Relaxed structures from a DFT study of Mo(CH3)Cl3 adsorbed on Mo(110)

They can include metastable forms and reference structures, such as a clean host or a free molecule. Learned potentials proposed many of the starting structures, and made any amorphous part.

A slab (CCl3H3Mo65), relaxed in rev-vdW-DF2 with the first 32 atoms held:
72
Lattice="10.9074 0 0 -3.6358 10.2836 0 0 0 22.5" pbc="T T F"
Mo 0 0 6
Mo 2.727 0 6
Mo 5.454 0 6
Mo 8.181 0 6
Mo -0.909 2.571 6
Mo 1.818 2.571 6
Mo 4.545 2.571 6
Mo 7.272 2.571 6
Mo -1.818 5.142 6
Mo 0.909 5.142 6
Mo 3.636 5.142 6
Mo 6.363 5.142 6
Mo -2.727 7.713 6
Mo 0 7.713 6
Mo 2.727 7.713 6
Mo 5.454 7.713 6
Mo 0.909 1.285 8.226
Mo 3.636 1.285 8.226
Mo 6.363 1.285 8.226
Mo 9.089 1.285 8.226
Mo 0 3.856 8.226
Mo 2.727 3.856 8.226
Mo 5.454 3.856 8.226
Mo 8.181 3.856 8.226
Mo -0.909 6.427 8.226
Mo 1.818 6.427 8.226
Mo 4.545 6.427 8.226
Mo 7.272 6.427 8.226
Mo -1.818 8.998 8.226
Mo 0.909 8.998 8.226
Mo 3.636 8.998 8.226
Mo 6.363 8.998 8.226
Mo 0.9 5.128 10.449
Mo 0.013 0.012 10.454
Mo 5.441 0.01 10.454
Mo 8.202 0.017 10.453
Mo -0.898 2.581 10.454
Mo 1.823 2.565 10.471
Mo 4.553 2.558 10.46
Mo 7.277 2.573 10.475
Mo 3.621 5.127 10.452
Mo 6.342 5.148 10.481
Mo 9.082 5.148 10.457
Mo 0.01 7.708 10.469
Mo 2.732 7.684 10.461
Mo 5.452 7.717 10.471
Mo 8.176 7.718 10.476
Mo -0.896 10.278 10.467
Mo 3.618 9.04 12.537
Mo 0.896 1.29 12.588
Mo 3.66 1.266 12.616
Mo 9.137 1.267 12.641
Mo 2.719 3.847 12.565
Mo 5.486 3.81 12.615
Mo 0.002 3.858 12.6
Mo 8.18 3.905 12.602
Mo -0.898 6.41 12.592
Mo 1.822 6.399 12.647
Mo 7.365 6.412 12.649
Mo -1.766 8.986 12.601
Mo 6.321 1.331 12.651
Mo 4.522 6.396 12.736
Mo 0.858 9.022 12.66
Mo 6.328 9.015 12.674
H 4.537 5.073 14.447
Mo 4.708 8.061 14.607
Cl 7.716 0.497 14.682
Cl 2.102 7.971 14.733
Cl 7.199 8 14.829
C 4.813 5.951 15.137
H 5.779 5.673 15.584
H 3.998 5.871 15.884

A slab (CCl3H3Mo65), relaxed in rev-vdW-DF2 with the first 32 atoms held:
72
Lattice="10.9074 0 0 -3.6358 10.2836 0 0 0 22.5" pbc="T T F"
Mo 0 0 6
Mo 2.727 0 6
Mo 5.454 0 6
Mo 8.181 0 6
Mo -0.909 2.571 6
Mo 1.818 2.571 6
Mo 4.545 2.571 6
Mo 7.272 2.571 6
Mo -1.818 5.142 6
Mo 0.909 5.142 6
Mo 3.636 5.142 6
Mo 6.363 5.142 6
Mo -2.727 7.713 6
Mo 0 7.713 6
Mo 2.727 7.713 6
Mo 5.454 7.713 6
Mo 0.909 1.285 8.226
Mo 3.636 1.285 8.226
Mo 6.363 1.285 8.226
Mo 9.089 1.285 8.226
Mo 0 3.856 8.226
Mo 2.727 3.856 8.226
Mo 5.454 3.856 8.226
Mo 8.181 3.856 8.226
Mo -0.909 6.427 8.226
Mo 1.818 6.427 8.226
Mo 4.545 6.427 8.226
Mo 7.272 6.427 8.226
Mo -1.818 8.998 8.226
Mo 0.909 8.998 8.226
Mo 3.636 8.998 8.226
Mo 6.363 8.998 8.226
Mo 4.532 2.559 10.447
Mo 0.003 0.005 10.466
Mo 8.171 0.007 10.459
Mo -0.912 2.578 10.46
Mo 1.808 2.569 10.455
Mo 7.273 2.57 10.459
Mo 0.914 5.13 10.478
Mo 3.635 5.123 10.469
Mo -1.822 5.155 10.475
Mo 6.366 5.166 10.459
Mo -2.715 7.715 10.455
Mo 0.004 7.706 10.46
Mo 2.72 7.719 10.467
Mo 5.463 7.722 10.454
Mo -0.912 10.278 10.467
Mo 1.824 10.276 10.453
Mo 0.897 1.284 12.595
Mo 3.633 1.279 12.563
Mo 6.402 1.27 12.645
Mo 9.134 1.252 12.605
Mo -0.005 3.844 12.612
Mo 5.491 3.828 12.627
Mo 8.218 3.787 12.615
Mo -0.905 6.435 12.615
Mo 4.548 6.428 12.597
Mo 1.756 6.495 12.623
Mo -1.804 8.999 12.595
Mo 0.871 9.028 12.615
Mo 3.593 9.045 12.632
Mo 6.374 9.001 12.566
Mo 2.703 3.841 12.72
Mo 7.303 6.442 12.722
C 6.559 3.142 14.512
Mo 4.985 5.087 14.637
H 6.446 2.038 14.747
H 7.659 3.372 14.678
Cl 3.373 7.157 14.7
Cl 3.003 3.794 15.207
Cl 6.957 6.402 15.218
H 6.142 3.54 15.492

A slab (CCl3H3Mo65), relaxed in rev-vdW-DF2 with the first 32 atoms held:
72
Lattice="10.9074 0 0 -3.6358 10.2836 0 0 0 22.5" pbc="T T F"
Mo 0 0 6
Mo 2.727 0 6
Mo 5.454 0 6
Mo 8.181 0 6
Mo -0.909 2.571 6
Mo 1.818 2.571 6
Mo 4.545 2.571 6
Mo 7.272 2.571 6
Mo -1.818 5.142 6
Mo 0.909 5.142 6
Mo 3.636 5.142 6
Mo 6.363 5.142 6
Mo -2.727 7.713 6
Mo 0 7.713 6
Mo 2.727 7.713 6
Mo 5.454 7.713 6
Mo 0.909 1.285 8.226
Mo 3.636 1.285 8.226
Mo 6.363 1.285 8.226
Mo 9.089 1.285 8.226
Mo 0 3.856 8.226
Mo 2.727 3.856 8.226
Mo 5.454 3.856 8.226
Mo 8.181 3.856 8.226
Mo -0.909 6.427 8.226
Mo 1.818 6.427 8.226
Mo 4.545 6.427 8.226
Mo 7.272 6.427 8.226
Mo -1.818 8.998 8.226
Mo 0.909 8.998 8.226
Mo 3.636 8.998 8.226
Mo 6.363 8.998 8.226
Mo 2.758 0.03 10.433
Mo 6.348 5.121 10.447
Mo 8.171 7.701 10.45
Mo 5.453 0 10.474
Mo -0.91 2.573 10.454
Mo 1.817 2.571 10.465
Mo 4.548 2.593 10.465
Mo 7.281 2.562 10.46
Mo 0.896 5.15 10.463
Mo 3.623 5.148 10.459
Mo 9.061 5.153 10.481
Mo -0.01 7.722 10.482
Mo 2.728 7.714 10.455
Mo 5.476 7.693 10.482
Mo -3.627 10.275 10.469
Mo 4.553 10.271 10.459
Mo 0.858 1.341 12.582
Mo 3.589 1.308 12.617
Mo 6.392 1.281 12.588
Mo 9.089 1.288 12.601
Mo 2.716 3.844 12.61
Mo 5.443 3.839 12.565
Mo 8.179 3.826 12.587
Mo -0.003 3.859 12.601
Mo 1.809 6.43 12.602
Mo 4.499 6.424 12.578
Mo -1.819 9.028 12.605
Mo 0.988 8.966 12.627
Mo 3.641 9.006 12.608
Mo -0.873 6.381 12.703
Mo 6.338 9.037 12.698
Mo 7.272 6.42 12.779
H 6.394 5.533 14.413
Cl -0.322 9.861 14.583
Mo -2.6 7.866 14.674
C 6.902 6.283 15.128
Cl -0.7 6.506 15.218
Cl 6.505 9.399 15.201
H 6.053 6.739 15.661
H 7.475 5.62 15.801

A slab (CCl3H3Mo65), relaxed in rev-vdW-DF2 with the first 32 atoms held:
72
Lattice="10.9074 0 0 -3.6358 10.2836 0 0 0 22.5" pbc="T T F"
Mo 0 0 6
Mo 2.727 0 6
Mo 5.454 0 6
Mo 8.181 0 6
Mo -0.909 2.571 6
Mo 1.818 2.571 6
Mo 4.545 2.571 6
Mo 7.272 2.571 6
Mo -1.818 5.142 6
Mo 0.909 5.142 6
Mo 3.636 5.142 6
Mo 6.363 5.142 6
Mo -2.727 7.713 6
Mo 0 7.713 6
Mo 2.727 7.713 6
Mo 5.454 7.713 6
Mo 0.909 1.285 8.226
Mo 3.636 1.285 8.226
Mo 6.363 1.285 8.226
Mo 9.089 1.285 8.226
Mo 0 3.856 8.226
Mo 2.727 3.856 8.226
Mo 5.454 3.856 8.226
Mo 8.181 3.856 8.226
Mo -0.909 6.427 8.226
Mo 1.818 6.427 8.226
Mo 4.545 6.427 8.226
Mo 7.272 6.427 8.226
Mo -1.818 8.998 8.226
Mo 0.909 8.998 8.226
Mo 3.636 8.998 8.226
Mo 6.363 8.998 8.226
Mo 6.37 5.155 10.449
Mo 8.167 0.006 10.467
Mo -0.905 2.565 10.476
Mo 1.82 2.567 10.471
Mo 4.54 2.6 10.462
Mo 7.262 2.576 10.469
Mo -1.811 5.136 10.457
Mo 0.929 5.135 10.481
Mo 3.65 5.156 10.452
Mo -0.006 7.711 10.475
Mo 2.719 7.726 10.461
Mo 5.448 7.719 10.471
Mo 8.17 7.702 10.454
Mo -0.93 10.267 10.453
Mo 1.831 10.274 10.454
Mo 7.259 10.271 10.454
Mo 3.655 1.245 12.536
Mo 9.038 1.298 12.601
Mo -0.094 3.871 12.649
Mo 5.449 3.884 12.647
Mo 8.169 3.874 12.593
Mo -0.908 6.378 12.602
Mo 4.553 6.436 12.566
Mo 7.269 6.426 12.6
Mo 1.786 6.474 12.615
Mo -1.866 9.016 12.641
Mo 3.611 9.017 12.616
Mo 6.375 8.992 12.588
Mo 0.944 1.267 12.673
Mo 6.415 1.261 12.659
Mo 2.749 3.888 12.736
Mo 0.95 8.953 12.651
H 2.72 5.207 14.451
Mo 2.558 2.218 14.606
Cl 5.165 2.309 14.731
Cl -0.447 9.783 14.684
Cl 0.066 2.276 14.827
C 2.449 4.327 15.139
H 1.481 4.6 15.586
H 3.263 4.41 15.887

A slab (CCl3H3Mo65), relaxed in rev-vdW-DF2 with the first 32 atoms held:
72
Lattice="10.9074 0 0 -3.6358 10.2836 0 0 0 22.5" pbc="T T F"
Mo 0 0 6
Mo 2.727 0 6
Mo 5.454 0 6
Mo 8.181 0 6
Mo -0.909 2.571 6
Mo 1.818 2.571 6
Mo 4.545 2.571 6
Mo 7.272 2.571 6
Mo -1.818 5.142 6
Mo 0.909 5.142 6
Mo 3.636 5.142 6
Mo 6.363 5.142 6
Mo -2.727 7.713 6
Mo 0 7.713 6
Mo 2.727 7.713 6
Mo 5.454 7.713 6
Mo 0.909 1.285 8.226
Mo 3.636 1.285 8.226
Mo 6.363 1.285 8.226
Mo 9.089 1.285 8.226
Mo 0 3.856 8.226
Mo 2.727 3.856 8.226
Mo 5.454 3.856 8.226
Mo 8.181 3.856 8.226
Mo -0.909 6.427 8.226
Mo 1.818 6.427 8.226
Mo 4.545 6.427 8.226
Mo 7.272 6.427 8.226
Mo -1.818 8.998 8.226
Mo 0.909 8.998 8.226
Mo 3.636 8.998 8.226
Mo 6.363 8.998 8.226
Mo 5.465 0.009 10.448
Mo 8.194 0.005 10.449
Mo 2.725 0.008 10.461
Mo 1.827 2.559 10.461
Mo 4.537 2.579 10.453
Mo 7.275 2.576 10.468
Mo 9.998 2.566 10.473
Mo 0.898 5.132 10.458
Mo 3.641 5.137 10.465
Mo 6.362 5.148 10.461
Mo 9.08 5.14 10.454
Mo -2.712 7.701 10.481
Mo -0.001 7.682 10.454
Mo 2.725 7.735 10.473
Mo 5.444 7.724 10.482
Mo 7.271 10.281 10.454
Mo 6.389 1.301 12.547
Mo 0.883 1.283 12.607
Mo 9.1 1.276 12.598
Mo 2.782 3.808 12.631
Mo 5.494 3.84 12.606
Mo -0.022 3.856 12.565
Mo 8.18 3.858 12.605
Mo 4.612 6.35 12.63
Mo 1.802 6.443 12.582
Mo 7.279 6.412 12.616
Mo -1.872 9.015 12.564
Mo 6.341 9.002 12.597
Mo 0.891 9.058 12.615
Mo 3.576 1.325 12.676
Mo -0.921 6.436 12.762
Mo 3.653 9.005 12.758
Mo 1.591 7.877 14.622
H 4.426 9.146 14.647
Cl 2.995 5.684 14.684
Cl 0.352 10.114 14.879
Cl -0.479 6.603 15.231
C 3.425 8.926 15.18
H 3.171 9.887 15.656
H 3.788 8.221 15.954
